Relaxed point defects in TlNbO4 (P2/c)

Each is one defect in a periodic cell, named by the atoms that it adds and removes. Nearby atoms may have rearranged, and its site needn't be the most stable one. Unless it was free, the lattice is the bulk crystal's, which may come from another functional.

One interstitial Cu atom (CuNb8O32Tl8, net moment 1 μB), relaxed in r2SCAN with the lattice free:
49
Lattice="4.8967 5.9526 5.2223 4.8837 -5.9558 5.2378 -9.4423 0.0167 -20.9762" pbc="T T T"
O -5.534 -0.691 -15.36
O -5.866 2.211 -15.161
Cu -4.235 -2.416 -14.774
Nb -4.613 1.057 -14.39
O -3.339 2.247 -13.694
O -3.441 -3.819 -13.619
O -3.582 5.351 -13.438
O -3.662 -0.48 -13.299
Tl -2.13 1.81 -11.857
Tl -2.143 -4.075 -11.824
Nb -4.711 -1.024 -11.761
O -3.432 -2.209 -11.037
O -3.653 0.61 -10.761
O -0.73 -0.608 -10.232
O -0.951 2.241 -9.973
Tl -2.243 -1.855 -9.184
Nb 0.235 0.913 -9.192
Tl -2.305 4.128 -9.179
O -0.876 -5.337 -7.562
O -0.858 0.533 -7.618
O -1.027 3.726 -7.36
O -1.023 -2.239 -7.349
Nb 0.244 -1.08 -6.604
O 1.471 -2.266 -5.816
O 1.298 0.593 -5.574
O -0.783 -0.487 -5.067
O -1.106 2.247 -4.725
Nb 0.179 1.07 -3.993
O 1.406 2.241 -3.241
O 1.399 -3.706 -3.146
O 1.156 5.382 -2.962
O 1.117 -0.574 -2.941
Tl 2.563 -4.148 -1.3
Nb 0.102 -1.046 -1.3
Tl 2.569 1.842 -1.31
O 1.232 3.627 -0.83
O 1.377 -2.216 -0.549
O 1.041 0.565 -0.282
O 3.996 -0.544 0.278
O 3.811 2.236 0.509
Tl 2.521 -1.843 1.296
Nb 5.039 1.082 1.269
Tl 2.711 4.312 1.379
O 3.917 -5.413 2.845
O 3.926 0.585 2.87
O 3.613 -2.202 3.156
O 3.804 3.628 3.303
Nb 4.922 -0.995 3.832
O 5.911 0.552 4.948
